Relaxed structures from a DFT study of a neutral Ga atom on Ge's site in H-covered Ge(001)-2×1

They can include metastable forms and reference structures, such as a clean host or a free molecule. Learned potentials proposed many of the starting structures, and made any amorphous part.

A slab (GaGe111H24), relaxed in r2SCAN+rVV10 with the first 32 atoms held:
136
Lattice="11.3144 0 0 0 11.3144 0 0 0 32.5" pbc="T T F"
H 3.415 0.586 6
H 9.072 0.586 6
H 5.071 2.242 6
H 10.728 2.242 6
H 0.586 3.415 6
H 6.244 3.415 6
H 2.242 5.071 6
H 7.899 5.071 6
H 3.415 6.244 6
H 9.072 6.244 6
H 5.071 7.899 6
H 10.728 7.899 6
H 0.586 9.072 6
H 6.244 9.072 6
H 2.242 10.728 6
H 7.899 10.728 6
Ge 4.243 1.414 7
Ge 9.9 1.414 7
Ge 1.414 4.243 7
Ge 7.072 4.243 7
Ge 4.243 7.072 7
Ge 9.9 7.072 7
Ge 1.414 9.9 7
Ge 7.072 9.9 7
Ge 0 0 8.414
Ge 5.657 0 8.414
Ge 2.829 2.829 8.414
Ge 8.486 2.829 8.414
Ge 0 5.657 8.414
Ge 5.657 5.657 8.414
Ge 2.829 8.486 8.414
Ge 8.486 8.486 8.414
Ge 1.413 1.414 9.817
Ge 7.071 1.416 9.824
Ge 4.245 4.242 9.824
Ge 9.898 4.244 9.816
Ge 1.415 7.072 9.824
Ge 7.073 7.069 9.816
Ge 4.243 9.899 9.817
Ge 9.901 9.901 9.824
Ge 2.829 0 11.231
Ge 8.486 0.004 11.242
Ge 5.658 2.829 11.248
Ge 11.31 2.829 11.228
Ge 2.833 5.657 11.242
Ge 8.486 5.657 11.234
Ge 0 8.486 11.244
Ge 5.657 8.481 11.228
Ge 4.236 1.407 12.649
Ge 1.408 4.238 12.636
Ge 9.896 7.068 12.649
Ge 1.42 9.905 12.649
Ge 7.066 9.893 12.636
Ge 9.902 1.424 12.65
Ge 7.077 4.248 12.653
Ge 4.253 7.073 12.65
Ge 0.006 0.01 14.071
Ge 2.814 2.825 14.062
Ge 8.493 2.838 14.082
Ge 11.312 5.645 14.064
Ge 5.667 5.664 14.082
Ge 2.839 8.492 14.071
Ge 8.474 8.484 14.064
Ge 5.653 11.299 14.062
Ge 1.413 1.417 15.502
Ge 7.051 1.415 15.452
Ge 4.244 4.223 15.452
Ge 9.897 4.265 15.503
Ge 1.417 7.069 15.454
Ge 7.093 7.069 15.503
Ge 4.246 9.898 15.502
Ge 9.897 9.903 15.454
Ge 2.829 0 16.94
Ge 8.483 0.009 16.866
Ge 5.673 2.844 16.877
Ge 11.306 2.832 16.937
Ge 2.838 5.654 16.866
Ge 0.004 8.49 16.868
Ge 5.661 8.477 16.937
Ge 8.473 5.644 16.958
Ge 4.275 1.446 18.288
Ge 9.866 1.396 18.32
Ga 7.045 4.216 18.302
Ge 1.441 4.269 18.308
Ge 4.224 7.038 18.321
Ge 9.926 7.097 18.289
Ge 1.39 9.876 18.306
Ge 7.098 9.927 18.308
Ge 5.694 0.044 19.728
Ge 8.432 2.806 19.727
Ge 2.873 2.865 19.728
Ge 5.635 5.603 19.727
Ge 0.026 5.691 19.728
Ge 2.794 8.451 19.732
Ge 8.519 8.512 19.728
Ge 11.279 11.28 19.732
Ge 1.416 1.42 21.031
Ge 9.9 4.226 21.031
Ge 7.054 7.071 21.031
Ge 4.249 9.902 21.031
Ge 7.09 1.412 21.241
Ge 4.241 4.261 21.241
Ge 1.412 7.066 21.24
Ge 9.895 9.898 21.24
Ge 2.83 0.002 22.407
Ge 0.011 2.837 22.419
Ge 8.486 5.658 22.399
Ge 5.665 8.497 22.419
Ge 5.655 2.827 22.69
Ge 2.823 5.655 22.713
Ge 11.312 8.484 22.701
Ge 8.484 11.309 22.713
Ge 4.161 1.332 23.974
Ge 9.989 1.5 23.974
Ge 1.331 4.16 23.996
Ge 7.155 4.326 23.964
Ge 9.811 6.982 23.973
Ge 4.329 7.16 23.974
Ge 6.989 9.817 23.996
Ge 1.5 9.986 23.971
Ge 0.535 0.533 25.238
Ge 2.302 2.293 25.245
Ge 9.012 3.359 25.234
Ge 10.773 5.123 25.244
Ge 6.188 6.184 25.234
Ge 7.952 7.944 25.244
Ge 3.361 9.021 25.238
Ge 5.121 10.787 25.245
H 0.156 0.145 26.678
H 2.686 2.658 26.689
H 8.627 2.975 26.673
H 11.143 5.508 26.687
H 5.804 5.798 26.673
H 8.337 8.314 26.687
H 2.973 8.642 26.677
H 5.487 11.172 26.689

A slab (GaGe111H24), relaxed in r2SCAN+rVV10 with the first 32 atoms held:
136
Lattice="11.3144 0 0 0 11.3144 0 0 0 32.5" pbc="T T F"
H 3.415 0.586 6
H 9.072 0.586 6
H 5.071 2.242 6
H 10.728 2.242 6
H 0.586 3.415 6
H 6.244 3.415 6
H 2.242 5.071 6
H 7.899 5.071 6
H 3.415 6.244 6
H 9.072 6.244 6
H 5.071 7.899 6
H 10.728 7.899 6
H 0.586 9.072 6
H 6.244 9.072 6
H 2.242 10.728 6
H 7.899 10.728 6
Ge 4.243 1.414 7
Ge 9.9 1.414 7
Ge 1.414 4.243 7
Ge 7.072 4.243 7
Ge 4.243 7.072 7
Ge 9.9 7.072 7
Ge 1.414 9.9 7
Ge 7.072 9.9 7
Ge 0 0 8.414
Ge 5.657 0 8.414
Ge 2.829 2.829 8.414
Ge 8.486 2.829 8.414
Ge 0 5.657 8.414
Ge 5.657 5.657 8.414
Ge 2.829 8.486 8.414
Ge 8.486 8.486 8.414
Ge 1.414 1.414 9.817
Ge 7.07 1.411 9.82
Ge 4.242 4.242 9.828
Ge 9.904 4.244 9.812
Ge 1.411 7.07 9.82
Ge 7.072 7.072 9.82
Ge 4.244 9.904 9.812
Ge 9.9 9.9 9.824
Ge 2.831 0.001 11.236
Ge 0.001 2.831 11.236
Ge 5.674 2.832 11.248
Ge 8.483 5.641 11.233
Ge 2.832 5.673 11.248
Ge 5.641 8.483 11.233
Ge 11.313 8.482 11.25
Ge 8.483 11.313 11.25
Ge 4.238 1.418 12.647
Ge 9.906 1.419 12.648
Ge 1.418 4.238 12.648
Ge 9.885 7.065 12.648
Ge 1.419 9.906 12.648
Ge 7.065 9.884 12.647
Ge 7.06 4.267 12.653
Ge 4.267 7.06 12.652
Ge 0.008 0.008 14.075
Ge 2.823 2.823 14.088
Ge 8.485 2.845 14.056
Ge 11.306 5.649 14.067
Ga 5.666 5.666 14.08
Ge 2.845 8.485 14.056
Ge 8.474 8.474 14.089
Ge 5.649 11.306 14.066
Ge 7.067 1.423 15.449
Ge 4.255 4.255 15.434
Ge 1.423 7.068 15.45
Ge 9.901 9.901 15.449
Ge 1.412 1.412 15.499
Ge 9.891 4.247 15.499
Ge 7.057 7.057 15.487
Ge 4.247 9.891 15.498
Ge 8.481 0.002 16.863
Ge 5.635 2.829 16.863
Ge 11.312 2.832 16.934
Ge 2.829 5.636 16.863
Ge 8.485 5.677 16.935
Ge 0.002 8.482 16.863
Ge 5.677 8.485 16.935
Ge 2.832 11.312 16.934
Ge 4.274 1.434 18.315
Ge 9.871 1.39 18.305
Ge 7.043 4.217 18.294
Ge 1.434 4.274 18.315
Ge 4.217 7.044 18.294
Ge 9.934 7.093 18.316
Ge 1.39 9.871 18.305
Ge 7.093 9.934 18.316
Ge 5.692 0.036 19.744
Ge 8.446 2.797 19.726
Ge 2.862 2.862 19.728
Ge 5.621 5.622 19.722
Ge 0.036 5.692 19.744
Ge 2.797 8.446 19.727
Ge 8.522 8.523 19.728
Ge 11.279 11.279 19.726
Ge 1.413 1.413 21.034
Ge 9.894 4.242 21.039
Ge 7.07 7.071 21.031
Ge 4.242 9.895 21.039
Ge 7.072 1.419 21.248
Ge 4.243 4.243 21.24
Ge 1.419 7.072 21.248
Ge 9.9 9.901 21.242
Ge 11.312 2.826 22.408
Ge 8.48 5.657 22.41
Ge 5.657 8.481 22.41
Ge 2.826 11.312 22.409
Ge 8.487 0.001 22.702
Ge 5.656 2.832 22.704
Ge 2.832 5.656 22.704
Ge 0.001 8.487 22.702
Ge 4.156 1.328 23.975
Ge 9.985 1.499 23.979
Ge 1.329 4.156 23.974
Ge 7.154 4.331 23.982
Ge 9.814 6.986 23.975
Ge 4.331 7.154 23.982
Ge 6.986 9.814 23.975
Ge 1.498 9.986 23.979
Ge 0.533 0.534 25.24
Ge 2.296 2.295 25.237
Ge 9.019 3.362 25.237
Ge 10.782 5.124 25.234
Ge 6.193 6.193 25.245
Ge 7.955 7.955 25.239
Ge 3.362 9.019 25.237
Ge 5.124 10.781 25.235
H 0.154 0.154 26.682
H 2.678 2.677 26.677
H 8.641 2.983 26.68
H 11.164 5.506 26.675
H 5.814 5.814 26.687
H 8.339 8.339 26.678
H 2.983 8.641 26.679
H 5.506 11.163 26.676

A slab (GaGe111H23), relaxed in r2SCAN+rVV10 with the first 32 atoms held:
135
Lattice="11.3144 0 0 0 11.3144 0 0 0 32.5" pbc="T T F"
H 3.415 0.586 6
H 9.072 0.586 6
H 5.071 2.242 6
H 10.728 2.242 6
H 0.586 3.415 6
H 6.244 3.415 6
H 2.242 5.071 6
H 7.899 5.071 6
H 3.415 6.244 6
H 9.072 6.244 6
H 5.071 7.899 6
H 10.728 7.899 6
H 0.586 9.072 6
H 6.244 9.072 6
H 2.242 10.728 6
H 7.899 10.728 6
Ge 4.243 1.414 7
Ge 9.9 1.414 7
Ge 1.414 4.243 7
Ge 7.072 4.243 7
Ge 4.243 7.072 7
Ge 9.9 7.072 7
Ge 1.414 9.9 7
Ge 7.072 9.9 7
Ge 0 0 8.414
Ge 5.657 0 8.414
Ge 2.829 2.829 8.414
Ge 8.486 2.829 8.414
Ge 0 5.657 8.414
Ge 5.657 5.657 8.414
Ge 2.829 8.486 8.414
Ge 8.486 8.486 8.414
Ge 1.415 1.414 9.818
Ge 7.072 1.414 9.824
Ge 4.243 4.243 9.825
Ge 9.9 4.243 9.817
Ge 1.414 7.072 9.824
Ge 7.072 7.071 9.818
Ge 4.243 9.9 9.818
Ge 9.9 9.9 9.825
Ge 2.829 0 11.225
Ge 8.486 0.001 11.238
Ge 0 2.829 11.225
Ge 5.658 2.828 11.237
Ge 2.828 5.658 11.238
Ge 8.486 5.657 11.226
Ge 0.001 8.486 11.238
Ge 5.657 8.486 11.226
Ge 4.238 1.409 12.643
Ge 9.906 1.42 12.644
Ge 1.409 4.238 12.644
Ge 7.077 4.247 12.643
Ge 4.247 7.077 12.644
Ge 9.896 7.066 12.644
Ge 1.42 9.906 12.644
Ge 7.067 9.895 12.643
Ge 0.008 0.008 14.056
Ge 2.821 2.821 14.055
Ge 8.495 2.837 14.057
Ge 5.663 5.663 14.054
Ge 11.307 5.65 14.057
Ge 2.837 8.494 14.057
Ge 8.479 8.479 14.055
Ge 5.65 11.307 14.056
Ge 7.073 1.414 15.446
Ge 4.242 4.241 15.446
Ge 1.415 7.073 15.447
Ge 9.901 9.901 15.446
Ge 1.415 1.414 15.491
Ge 9.901 4.244 15.494
Ge 7.071 7.07 15.486
Ge 4.244 9.901 15.494
Ge 5.658 2.828 16.848
Ge 2.828 5.657 16.849
Ge 2.829 0.002 16.916
Ge 8.487 0 16.851
Ge 0.002 2.829 16.915
Ge 8.482 5.66 16.912
Ge 0 8.487 16.85
Ge 5.66 8.482 16.911
Ge 4.271 1.438 18.297
Ge 9.876 1.392 18.296
Ge 7.044 4.222 18.293
Ge 1.438 4.271 18.297
Ge 4.222 7.044 18.293
Ge 9.917 7.1 18.294
Ge 1.392 9.875 18.296
Ge 7.1 9.917 18.293
Ge 5.693 0.019 19.703
Ge 8.448 2.8 19.704
Ge 2.871 2.871 19.708
Ge 5.626 5.625 19.713
Ge 0.02 5.692 19.703
Ge 2.8 8.448 19.704
Ge 8.518 8.518 19.721
Ge 11.28 11.28 19.706
Ge 1.419 1.419 21.005
Ge 9.886 4.25 21.026
Ge 7.068 7.068 21.038
Ge 4.25 9.887 21.026
Ge 7.072 1.407 21.202
Ge 4.25 4.25 21.23
Ge 1.407 7.072 21.202
Ge 9.903 9.903 21.227
Ge 2.832 0.004 22.374
Ge 0.003 2.832 22.373
Ge 8.475 5.657 22.427
Ge 5.656 8.475 22.426
Ge 8.485 0.013 22.668
Ge 5.67 2.814 22.661
Ge 2.814 5.67 22.661
Ge 0.013 8.486 22.668
Ge 4.163 1.331 23.937
Ge 10.001 1.497 23.94
Ge 1.332 4.162 23.937
Ge 1.497 10.001 23.94
Ge 7.158 4.252 24.002
Ge 9.835 7.009 23.968
Ge 4.252 7.158 24.002
Ge 7.008 9.834 23.967
Ga 6.292 6.293 24.934
Ge 0.541 0.541 25.198
Ge 2.303 2.302 25.195
Ge 9.062 3.345 25.215
Ge 10.797 5.131 25.209
Ge 3.345 9.062 25.214
Ge 5.131 10.797 25.21
Ge 8.026 8.027 25.258
H 0.16 0.16 26.639
H 2.681 2.681 26.637
H 8.689 2.956 26.655
H 11.188 5.493 26.653
H 8.438 8.441 26.679
H 2.956 8.688 26.655
H 5.493 11.186 26.654
